Relaxed structures from a DFT study of these cases:
- an O dangling bond (backed by three Hf) near the interface of amorphous HfO2 on monolayer MoS2
- an O dangling bond (backed by three Hf) with added H near the interface of amorphous HfO2 on monolayer MoS2

They can include metastable forms and reference structures, such as a clean host or a free molecule. Learned potentials proposed many of the starting structures, and made any amorphous part.

A periodic cell (H9Hf46Mo16O96S32, charge -1), relaxed in r2SCAN+rVV10:
199
Lattice="12.6898 0 0 0 10.9897 0 0 0 19.6023" pbc="T T T"
S 1.375 1.309 1.538
S 4.516 1.315 1.543
S 7.687 1.311 1.496
S 10.897 1.317 1.522
S 9.305 4.046 1.501
S 12.491 4.048 1.52
S 6.098 4.057 1.516
S 1.381 6.802 1.526
S 7.692 6.806 1.494
S 10.898 6.791 1.479
S 2.963 9.565 1.536
S 6.104 9.56 1.547
S 9.3 9.569 1.509
S 12.499 9.559 1.49
S 2.943 4.053 1.568
S 4.508 6.818 1.56
Mo 9.293 5.893 3.036
Mo 10.905 8.628 3.028
Mo 2.944 0.396 3.111
Mo 6.116 0.401 3.089
Mo 9.283 0.405 3.054
Mo 12.473 0.382 3.076
Mo 1.361 3.133 3.114
Mo 4.536 3.142 3.107
Mo 7.705 3.147 3.051
Mo 10.889 3.153 3.075
Mo 2.948 5.888 3.113
Mo 6.121 5.892 3.073
Mo 12.475 5.887 3.067
Mo 1.372 8.634 3.075
Mo 4.535 8.642 3.109
Mo 7.703 8.632 3.059
S 7.708 1.326 4.623
S 10.857 1.308 4.617
S 6.143 4.066 4.632
S 9.289 4.075 4.611
S 12.459 4.075 4.644
S 7.722 6.807 4.611
S 10.867 6.805 4.589
S 9.312 9.529 4.565
S 12.469 9.529 4.608
S 1.335 1.29 4.655
S 4.537 1.31 4.666
S 2.957 4.055 4.679
S 1.355 6.807 4.651
S 4.553 6.802 4.657
S 2.941 9.544 4.662
S 6.14 9.554 4.654
H 8.913 10.056 6.665
H 8.889 3.433 7.124
H 11.165 7.466 7.083
O 2.394 1.987 7.232
O 12.002 2.559 7.336
O 11.865 10.654 7.286
O 9.077 10.753 7.309
H 6.246 5.43 7.387
O 12.076 7.53 7.395
Hf 10.661 1.169 7.479
O 6.671 6.3 7.495
O 1.537 4.738 7.599
O 3.587 6.617 7.579
O 5.27 3.867 7.75
O 4.26 9.777 7.794
O 8.836 2.842 7.894
O 1.865 9.764 7.955
O 5.101 1.084 8.241
Hf 3.04 0.491 8.337
Hf 3.542 4.726 8.252
O 10.961 4.996 8.293
Hf 0.972 2.819 8.374
Hf 0.058 5.808 8.548
O 7.523 8.945 8.47
Hf 12.632 9.29 8.457
Hf 3.222 8.198 8.625
Hf 6.525 2.586 8.657
Hf 5.936 10.19 8.808
O 1.278 7.475 9.041
O 7.41 0.674 9.212
Hf 7.154 6.983 9.244
O 10.303 0.758 9.35
O 0.955 1.115 9.375
O 9.099 6.478 9.388
O 10.678 8.896 9.425
Hf 9.029 10.06 9.392
O 7.4 4.501 9.531
O 5.261 8.043 9.539
O 2.923 3.222 9.556
Hf 9.554 4.442 9.567
O 0.519 4.253 9.899
O 3.697 5.569 10.125
O 3.103 0.157 10.319
O 12.149 6.537 10.415
O 0.507 9.644 10.386
O 5.846 2.571 10.504
O 11.026 3.222 10.546
O 5.742 10.512 10.738
O 3.039 8.287 10.762
O 8.398 2.686 10.945
Hf 10.193 7.381 10.936
O 8.436 8.558 10.862
O 6.486 6.256 11.126
Hf 10.154 1.592 11.227
Hf 0.886 7.862 11.188
Hf 1.026 0.524 11.303
Hf 4.596 6.976 11.307
O 8.737 10.966 11.286
Hf 6.938 1.059 11.44
Hf 2.916 4.01 11.433
O 10.21 5.364 11.361
Hf 6.822 4.178 11.546
Hf 12.149 4.667 11.63
O 11.728 0.505 11.822
Hf 3.983 10.209 11.843
O 1.486 5.478 11.932
O 1.83 2.33 12.024
O 11.659 8.246 12.11
O 4.864 4.279 12.272
O 5.175 8.618 12.499
O 2.082 10.309 12.569
Hf 8.305 9.361 12.769
O 4.678 0.709 12.895
O 6.85 2.474 13.039
O 8.194 4.707 13.015
O 9.299 7.437 12.996
O 1.528 7.915 13.05
O 9.85 1.786 13.242
O 3.758 6.534 13.156
O 7.151 10.909 13.222
H 0.429 1.016 13.323
O 12.321 3.563 13.35
O 10.013 9.895 13.473
O 2.764 4.037 13.663
O 12.21 6.16 13.652
Hf 11.321 0.481 13.997
Hf 1.774 6.075 13.989
Hf 11.085 8.001 14.038
Hf 1.359 2.501 14.136
O 6.036 5.96 14.209
Hf 8.556 3.045 14.254
Hf 5.036 7.754 14.341
Hf 4.623 4.485 14.424
Hf 8.079 6.314 14.375
O 7.193 8.345 14.388
Hf 1.629 9.48 14.437
Hf 5.897 0.92 14.457
O 12.291 9.66 14.519
O 1.971 0.511 14.865
O 3.565 9.062 14.888
O 4.771 2.517 15.13
O 10.024 6.181 15.119
Hf 11.592 4.783 15.172
O 0.95 4.577 15.333
O 12.545 1.763 15.423
O 10.218 3.267 15.448
O 1.344 7.543 15.395
O 7.531 1.825 15.508
O 7.862 4.554 15.501
O 3.442 5.838 15.488
O 10.304 0.545 15.725
O 5.677 10.338 15.667
O 9.965 8.714 15.816
O 2.308 2.623 16.159
O 5.28 7.817 16.377
O 12.001 6.523 16.457
O 7.879 6.951 16.456
O 5.316 4.508 16.6
Hf 7.105 8.915 16.561
O 1.655 9.664 16.721
Hf 1.336 0.727 16.809
Hf 3.917 9.529 16.878
Hf 11.263 2.09 17.03
O 8.11 10.568 17.041
Hf 4.247 2.484 17.114
Hf 10.182 7.129 17.08
O 11.85 4.081 17.165
Hf 1.244 4.001 17.299
Hf 7.225 5.088 17.304
Hf 0.832 7.728 17.265
Hf 10.296 10.218 17.253
O 3.375 0.541 17.421
O 12.099 0.146 17.467
Hf 7.769 1.576 17.471
Hf 3.834 6 17.453
O 3.115 7.917 17.836
O 5.836 1.579 17.918
O 1.655 5.935 17.873
O 11.606 8.486 17.906
O 9.75 1.271 18.147
O 0.584 2.248 18.074
O 7.857 3.458 18.126
O 3.291 4.026 18.084
O 5.7 9.486 18.141
O 9.191 5.687 18.227
O 8.937 8.557 18.183
O 5.715 6.122 18.514
H 5.873 10.38 18.477
H 9.576 4.886 18.6
H 5.88 6.966 18.951
H 8.828 8.453 19.134

A periodic cell (H9Hf46Mo16O96S32, charge +1), relaxed in r2SCAN+rVV10:
199
Lattice="12.6898 0 0 0 10.9897 0 0 0 19.6023" pbc="T T T"
S 1.405 1.418 1.549
S 7.721 1.419 1.515
S 10.929 1.425 1.544
S 9.341 4.144 1.53
S 12.519 4.149 1.539
S 6.137 4.159 1.536
S 1.414 6.902 1.533
S 7.725 6.907 1.507
S 10.927 6.89 1.491
S 2.998 9.673 1.54
S 9.337 9.685 1.511
S 12.532 9.666 1.496
S 4.552 1.424 1.555
S 2.98 4.159 1.58
S 4.543 6.929 1.572
S 6.141 9.674 1.556
Mo 10.937 8.734 3.032
Mo 2.978 0.502 3.117
Mo 6.15 0.508 3.103
Mo 9.318 0.51 3.072
Mo 12.505 0.486 3.09
Mo 1.396 3.24 3.126
Mo 4.571 3.248 3.121
Mo 7.739 3.25 3.075
Mo 10.923 3.253 3.103
Mo 2.983 5.995 3.122
Mo 6.154 5.999 3.087
Mo 9.325 5.995 3.055
Mo 12.508 5.991 3.079
Mo 1.408 8.738 3.077
Mo 7.739 8.74 3.063
Mo 4.57 8.753 3.115
S 7.739 1.427 4.644
S 10.891 1.402 4.647
S 6.173 4.175 4.649
S 9.321 4.179 4.636
S 7.752 6.919 4.622
S 10.901 6.914 4.597
S 9.345 9.631 4.573
S 12.506 9.626 4.609
S 1.37 1.394 4.66
S 4.569 1.414 4.677
S 2.993 4.164 4.691
S 12.496 4.182 4.662
S 1.391 6.915 4.656
S 4.586 6.915 4.664
S 2.973 9.651 4.665
S 6.176 9.658 4.661
H 9.015 10.075 6.691
H 11.269 7.419 6.99
H 9.017 3.361 7.147
O 2.481 1.996 7.247
O 11.906 10.621 7.308
O 12.062 2.544 7.367
H 6.286 5.386 7.383
O 12.133 7.487 7.418
O 9.151 10.747 7.37
Hf 10.726 1.156 7.549
O 6.704 6.255 7.519
O 1.562 4.72 7.617
O 3.65 6.572 7.569
O 5.317 3.833 7.773
O 4.312 9.739 7.82
O 8.949 2.779 7.925
O 1.91 9.709 7.989
Hf 3.582 4.691 8.229
Hf 3.092 0.454 8.314
O 5.159 1.045 8.256
Hf 1.04 2.807 8.364
O 11.016 4.948 8.371
Hf 12.667 9.253 8.442
O 7.564 8.935 8.485
Hf 0.097 5.78 8.579
Hf 3.287 8.144 8.626
Hf 6.574 2.551 8.65
Hf 5.981 10.179 8.837
O 1.334 7.424 9.062
Hf 7.175 7.001 9.227
O 7.494 0.645 9.253
O 1.025 1.05 9.305
O 9.102 6.405 9.417
Hf 9.09 10.035 9.419
O 10.454 0.692 9.453
O 7.461 4.372 9.547
O 10.701 8.828 9.474
O 2.975 3.174 9.573
Hf 9.589 4.339 9.6
O 5.29 8.012 9.569
O 0.624 4.25 9.957
O 3.66 5.564 10.106
O 3.166 0.135 10.318
O 0.478 9.618 10.408
O 5.934 2.51 10.519
O 12.153 6.562 10.484
O 11.127 3.164 10.587
O 3.077 8.238 10.782
O 5.801 10.526 10.772
Hf 10.146 7.283 10.923
O 8.43 8.51 10.874
O 8.55 2.624 11.012
O 6.529 6.199 11.085
Hf 1.18 0.489 11.203
Hf 0.998 7.823 11.153
Hf 10.302 1.545 11.329
Hf 4.641 6.883 11.329
O 8.871 10.905 11.332
Hf 7.084 1.037 11.434
Hf 2.864 4.017 11.393
O 10.21 5.291 11.37
Hf 6.828 4.139 11.541
Hf 12.165 4.684 11.646
O 1.491 5.522 11.95
Hf 4.054 10.15 11.853
H 11.584 9.353 11.982
O 1.741 2.299 12.08
O 11.644 8.398 12.142
O 12.019 0.639 12.19
O 4.841 4.345 12.216
O 5.26 8.564 12.468
O 2.111 10.257 12.517
Hf 8.263 9.284 12.783
O 4.58 0.611 13.013
O 6.832 2.437 13.036
O 8.175 4.673 13.028
O 9.312 7.376 13.012
O 1.464 7.916 13.051
O 3.731 6.59 13.175
O 7.153 10.879 13.207
O 9.816 1.688 13.313
O 12.285 3.586 13.364
O 12.082 6.179 13.544
O 9.975 9.805 13.548
O 2.759 4.04 13.641
Hf 1.804 6.108 13.998
Hf 1.311 2.615 14.136
Hf 11.173 0.37 14.185
O 5.994 5.97 14.183
Hf 11.024 7.926 14.224
Hf 8.513 3.016 14.282
Hf 5.034 7.787 14.345
Hf 4.619 4.478 14.428
Hf 8.028 6.274 14.388
O 7.193 8.315 14.403
Hf 1.61 9.479 14.392
Hf 5.891 0.891 14.459
O 12.251 9.582 14.597
O 1.675 0.573 14.668
O 3.572 9.154 14.836
O 4.759 2.511 15.113
Hf 11.536 4.803 15.115
O 9.933 6.143 15.177
O 0.904 4.62 15.292
O 12.416 1.79 15.352
O 10.173 3.287 15.447
O 1.448 7.561 15.383
O 7.513 1.789 15.545
O 7.768 4.519 15.502
O 3.412 5.796 15.481
O 5.722 10.303 15.681
O 10.155 0.538 15.835
O 9.855 8.716 15.916
O 2.23 2.64 16.099
O 11.934 6.785 16.17
O 5.233 7.807 16.371
O 7.827 6.922 16.486
O 5.264 4.505 16.594
Hf 7.089 8.896 16.617
O 1.631 9.715 16.647
Hf 1.254 0.762 16.721
Hf 3.899 9.549 16.859
Hf 11.193 2.146 17.039
Hf 4.209 2.514 17.088
O 11.79 4.209 17.122
Hf 10.131 7.109 17.143
Hf 0.802 7.801 17.22
O 8.066 10.544 17.211
O 3.319 0.571 17.283
Hf 1.191 4.048 17.27
Hf 7.176 5.071 17.33
O 12.055 0.15 17.416
Hf 3.784 6.031 17.443
Hf 10.235 10.219 17.403
Hf 7.716 1.567 17.522
O 1.546 5.992 17.812
O 3.054 7.951 17.8
O 5.768 1.618 17.906
O 0.476 2.287 17.983
O 3.199 4.059 18.039
O 11.569 8.449 17.964
O 7.834 3.447 18.142
O 9.74 1.301 18.199
O 5.646 9.429 18.155
O 9.134 5.671 18.26
O 8.905 8.503 18.26
O 5.646 6.088 18.508
H 5.853 10.264 18.599
H 9.488 4.888 18.699
H 5.813 6.865 19.056
H 8.752 8.31 19.191

A periodic cell (H9Hf46Mo16O96S32, charge -1), relaxed in r2SCAN+rVV10:
199
Lattice="12.6898 0 0 0 10.9897 0 0 0 19.6023" pbc="T T T"
S 1.386 1.346 1.546
S 7.702 1.346 1.506
S 10.908 1.351 1.532
S 6.112 4.091 1.526
S 9.319 4.078 1.513
S 12.502 4.081 1.532
S 1.394 6.833 1.536
S 7.704 6.838 1.501
S 10.911 6.823 1.487
S 2.975 9.6 1.543
S 6.117 9.596 1.549
S 9.315 9.607 1.512
S 12.512 9.593 1.497
S 4.53 1.351 1.551
S 2.957 4.088 1.577
S 4.521 6.853 1.567
Mo 9.306 5.926 3.045
Mo 10.917 8.662 3.034
Mo 2.956 0.43 3.117
Mo 6.129 0.435 3.096
Mo 9.299 0.439 3.065
Mo 12.485 0.416 3.085
Mo 1.375 3.168 3.124
Mo 4.55 3.176 3.115
Mo 7.718 3.181 3.062
Mo 10.902 3.184 3.089
Mo 2.962 5.923 3.123
Mo 6.134 5.927 3.081
Mo 12.487 5.92 3.078
Mo 1.385 8.668 3.083
Mo 4.548 8.678 3.115
Mo 7.717 8.668 3.062
S 10.872 1.339 4.636
S 7.72 1.359 4.633
S 6.155 4.101 4.641
S 9.301 4.109 4.622
S 7.734 6.844 4.618
S 10.879 6.84 4.598
S 9.324 9.562 4.572
S 12.481 9.562 4.615
S 1.349 1.324 4.663
S 4.55 1.343 4.673
S 2.971 4.09 4.689
S 12.473 4.108 4.657
S 1.369 6.842 4.66
S 4.567 6.839 4.665
S 2.954 9.579 4.667
S 6.155 9.588 4.659
H 9.038 10.052 6.691
H 9.007 3.409 7.128
H 11.19 7.46 7.094
O 2.415 1.975 7.252
O 11.899 10.645 7.319
O 9.133 10.763 7.335
O 12.05 2.546 7.381
H 6.259 5.416 7.4
O 12.098 7.528 7.414
O 6.691 6.284 7.497
Hf 10.703 1.172 7.555
O 1.549 4.699 7.62
O 3.595 6.589 7.573
O 5.284 3.856 7.748
O 4.288 9.739 7.781
O 8.934 2.827 7.904
O 1.881 9.726 7.985
O 5.129 1.07 8.211
Hf 3.552 4.703 8.242
Hf 3.068 0.448 8.314
O 10.982 4.998 8.269
Hf 1.011 2.777 8.432
O 7.555 8.952 8.446
Hf 0.075 5.789 8.541
Hf 12.643 9.281 8.491
Hf 3.251 8.165 8.644
Hf 6.549 2.577 8.659
Hf 5.982 10.208 8.753
O 1.291 7.453 9.06
O 7.464 0.703 9.176
Hf 7.166 7.014 9.228
O 10.395 0.722 9.435
O 1.028 1.063 9.423
O 9.104 6.478 9.385
Hf 9.045 10.071 9.422
O 7.431 4.433 9.517
Hf 9.566 4.453 9.544
O 5.267 8.009 9.543
O 10.688 8.893 9.456
O 2.95 3.191 9.58
O 0.566 4.236 9.945
O 3.653 5.565 10.108
O 3.21 0.105 10.275
O 12.119 6.516 10.392
O 5.865 2.555 10.505
O 11.003 3.252 10.516
O 0.494 9.627 10.455
O 5.911 10.439 10.695
O 3.063 8.245 10.78
O 8.422 8.559 10.858
O 8.413 2.682 11.034
Hf 10.178 7.377 10.961
O 6.515 6.228 11.085
Hf 0.88 7.794 11.19
Hf 10.171 1.624 11.284
Hf 4.614 6.907 11.32
O 8.767 10.97 11.3
Hf 1.135 0.427 11.355
Hf 2.857 4.025 11.411
O 10.187 5.363 11.376
Hf 6.941 1.062 11.487
Hf 6.824 4.173 11.539
Hf 12.12 4.677 11.623
Hf 4.135 10.151 11.77
O 1.461 5.548 11.92
O 11.947 0.999 12.014
O 1.816 2.287 12.13
O 11.645 8.185 12.15
O 4.823 4.36 12.222
O 5.283 8.565 12.466
O 2.365 10.352 12.587
O 4.905 0.712 12.731
Hf 8.274 9.336 12.77
O 8.178 4.715 13.017
O 9.243 7.424 13.001
O 1.471 7.981 13.043
O 6.812 2.522 13.065
H 0.269 10.514 13.144
O 3.71 6.611 13.158
O 9.82 1.715 13.296
O 7.264 10.953 13.298
O 12.316 3.62 13.356
O 10.055 9.833 13.411
O 2.746 4.108 13.646
O 12.194 6.166 13.65
Hf 11.309 0.306 13.996
Hf 1.763 6.139 13.991
Hf 11.057 7.926 14.103
Hf 1.344 2.646 14.159
Hf 8.545 3.04 14.24
O 5.985 5.993 14.178
Hf 4.985 7.809 14.342
Hf 4.615 4.508 14.414
Hf 8.021 6.312 14.374
O 7.163 8.356 14.397
Hf 1.515 9.563 14.358
Hf 5.906 0.944 14.455
O 1.814 0.625 14.739
O 3.516 9.146 14.839
O 12.159 9.459 14.909
O 4.718 2.517 15.087
O 9.958 6.164 15.116
Hf 11.556 4.811 15.159
O 12.485 1.798 15.324
O 0.929 4.624 15.326
O 10.183 3.3 15.447
O 1.412 7.576 15.381
O 7.509 1.838 15.519
O 7.794 4.541 15.492
O 3.426 5.847 15.476
O 5.671 10.345 15.637
O 10.281 0.536 15.702
O 9.714 8.718 15.84
O 2.271 2.688 16.134
O 11.927 6.669 16.315
O 5.235 7.836 16.366
O 7.806 6.925 16.462
Hf 7.113 8.927 16.549
O 5.273 4.501 16.579
Hf 1.292 0.785 16.75
O 1.637 9.74 16.666
Hf 3.882 9.575 16.829
Hf 11.23 2.125 16.978
Hf 4.218 2.547 17.088
O 11.814 4.156 17.143
Hf 10.088 7.154 17.077
O 8.075 10.597 17.1
Hf 0.767 7.823 17.188
Hf 10.261 10.239 17.238
O 3.338 0.599 17.331
Hf 1.211 4.07 17.297
Hf 7.175 5.081 17.3
O 12.077 0.194 17.436
Hf 3.782 6.08 17.432
Hf 7.731 1.6 17.482
O 1.567 6.025 17.829
O 3.066 7.981 17.815
O 5.784 1.63 17.898
O 11.505 8.524 17.884
O 0.537 2.299 18.017
O 9.737 1.318 18.109
O 3.234 4.099 18.066
O 5.666 9.496 18.111
O 7.822 3.472 18.157
O 9.146 5.693 18.226
O 8.837 8.543 18.206
O 5.657 6.131 18.498
H 5.856 10.372 18.479
H 9.533 4.892 18.598
H 5.843 6.983 18.913
H 8.69 8.408 19.147

A periodic cell (H9Hf46Mo16O96S32, charge -1), relaxed in r2SCAN+rVV10:
199
Lattice="12.6898 0 0 0 10.9897 0 0 0 19.6023" pbc="T T T"
S 7.677 1.436 1.523
S 6.09 4.175 1.535
S 9.289 4.159 1.532
S 12.466 4.164 1.54
S 1.361 6.921 1.527
S 7.677 6.926 1.507
S 10.875 6.91 1.493
S 2.947 9.691 1.537
S 9.285 9.708 1.522
S 12.475 9.686 1.499
S 1.353 1.433 1.552
S 4.504 1.44 1.553
S 10.877 1.442 1.551
S 2.927 4.174 1.574
S 4.498 6.941 1.56
S 6.093 9.692 1.554
Mo 10.884 8.752 3.038
Mo 2.927 0.519 3.117
Mo 6.1 0.525 3.105
Mo 9.27 0.529 3.084
Mo 12.454 0.504 3.096
Mo 1.345 3.257 3.127
Mo 4.521 3.265 3.116
Mo 7.689 3.268 3.081
Mo 10.873 3.27 3.109
Mo 2.934 6.012 3.114
Mo 6.105 6.016 3.084
Mo 9.273 6.012 3.055
Mo 12.458 6.009 3.077
Mo 1.356 8.755 3.074
Mo 4.52 8.766 3.109
Mo 7.689 8.758 3.067
S 6.119 4.194 4.649
S 9.271 4.199 4.641
S 7.701 6.935 4.624
S 10.849 6.928 4.596
S 9.293 9.648 4.585
S 12.457 9.642 4.612
S 1.323 1.412 4.665
S 4.518 1.433 4.676
S 7.687 1.444 4.652
S 10.845 1.422 4.657
S 2.943 4.183 4.685
S 12.448 4.201 4.664
S 1.344 6.931 4.651
S 4.534 6.93 4.661
S 2.924 9.665 4.661
S 6.122 9.673 4.66
H 8.963 10.103 6.745
H 11.223 7.418 7.022
O 2.451 2.017 7.22
H 9.06 3.393 7.2
O 12.031 2.57 7.345
O 12.137 7.482 7.327
O 11.891 10.652 7.267
H 6.309 5.457 7.401
O 9.145 10.792 7.392
O 6.729 6.325 7.51
Hf 10.713 1.169 7.619
O 1.566 4.745 7.61
O 3.62 6.597 7.605
O 5.295 3.855 7.776
O 4.276 9.784 7.782
O 8.953 2.775 7.943
O 1.876 9.765 7.952
O 5.134 1.075 8.234
Hf 3.074 0.501 8.312
Hf 3.57 4.71 8.269
Hf 1.008 2.84 8.352
O 10.974 4.981 8.355
O 7.533 8.99 8.365
Hf 12.632 9.255 8.398
Hf 0.067 5.803 8.565
Hf 3.233 8.204 8.607
Hf 6.573 2.577 8.652
Hf 5.955 10.191 8.809
O 1.286 7.486 9.039
O 7.455 0.662 9.243
O 0.969 1.096 9.298
Hf 7.181 7.063 9.27
O 10.643 8.764 9.265
Hf 9.054 10.007 9.444
O 10.468 0.645 9.504
O 7.452 4.372 9.544
O 9.075 6.412 9.475
O 5.257 8.069 9.538
O 2.941 3.172 9.576
Hf 9.583 4.413 9.658
O 0.547 4.245 9.906
O 3.666 5.53 10.153
O 3.103 0.169 10.31
O 12.169 6.555 10.421
O 0.393 9.661 10.353
O 5.897 2.537 10.504
O 11.089 3.174 10.611
O 3.035 8.291 10.734
O 8.106 8.473 10.722
O 5.711 10.562 10.738
Hf 10.212 7.441 10.912
O 8.514 2.655 11.036
O 6.432 6.178 11.072
Hf 1.101 0.494 11.187
Hf 0.894 7.895 11.183
Hf 10.254 1.561 11.349
Hf 4.582 6.966 11.284
O 8.768 10.985 11.309
Hf 7 1.038 11.432
Hf 2.913 3.971 11.441
O 10.264 5.355 11.413
Hf 6.82 4.143 11.545
H 9.992 9.229 11.492
Hf 12.169 4.675 11.652
Hf 3.994 10.188 11.845
O 1.498 5.435 11.954
O 1.76 2.273 12.089
O 12.007 0.733 12.218
O 11.763 8.163 12.204
O 4.856 4.194 12.282
O 5.168 8.596 12.468
O 2.034 10.236 12.489
Hf 8.363 9.297 12.63
O 4.562 0.635 13.009
O 8.177 4.676 13.024
O 9.289 7.399 12.964
O 1.589 7.863 13.039
O 6.847 2.418 13.051
O 3.788 6.49 13.145
O 7.121 10.823 13.164
O 9.804 1.681 13.335
O 12.303 3.559 13.38
O 9.969 9.831 13.641
O 2.762 4.005 13.675
O 12.234 6.12 13.696
Hf 1.788 6.049 13.994
Hf 1.319 2.573 14.146
Hf 11.072 7.935 14.068
Hf 11.181 0.335 14.171
O 6.034 5.929 14.204
Hf 8.538 3.02 14.281
Hf 5.061 7.739 14.313
Hf 5.926 0.864 14.43
Hf 4.638 4.451 14.423
Hf 8.07 6.294 14.373
O 7.197 8.293 14.361
Hf 1.619 9.428 14.39
O 12.278 9.566 14.604
O 1.723 0.518 14.679
O 3.579 9.087 14.842
O 4.8 2.486 15.124
O 10.014 6.181 15.126
Hf 11.578 4.765 15.193
O 0.944 4.53 15.341
O 12.465 1.745 15.38
O 1.381 7.511 15.39
O 7.538 1.776 15.534
O 10.191 3.263 15.481
O 7.839 4.532 15.511
O 3.431 5.782 15.485
O 5.732 10.296 15.672
O 10.2 0.539 15.863
O 9.903 8.716 15.935
O 2.283 2.572 16.116
O 5.276 7.79 16.341
O 12.001 6.531 16.434
O 7.872 6.927 16.477
Hf 7.124 8.892 16.539
O 5.307 4.484 16.606
Hf 1.299 0.698 16.727
O 1.667 9.655 16.661
Hf 3.929 9.49 16.845
Hf 11.241 2.075 17.065
Hf 4.256 2.442 17.087
Hf 10.183 7.106 17.122
O 11.849 4.071 17.187
O 8.092 10.515 17.21
O 3.369 0.508 17.3
Hf 1.245 3.963 17.302
Hf 7.21 5.068 17.318
Hf 0.844 7.712 17.254
O 12.093 0.111 17.448
Hf 3.821 5.961 17.443
Hf 10.276 10.173 17.397
Hf 7.769 1.547 17.502
O 3.099 7.89 17.803
O 5.825 1.561 17.921
O 1.645 5.904 17.866
O 11.636 8.453 17.95
O 0.575 2.197 18.035
O 7.834 3.435 18.145
O 3.273 3.976 18.06
O 5.697 9.381 18.135
O 9.758 1.28 18.234
O 9.183 5.648 18.234
O 8.992 8.486 18.302
O 5.689 6.119 18.511
H 5.911 10.234 18.543
H 9.556 4.843 18.613
H 5.844 6.992 18.894
H 8.838 8.272 19.226
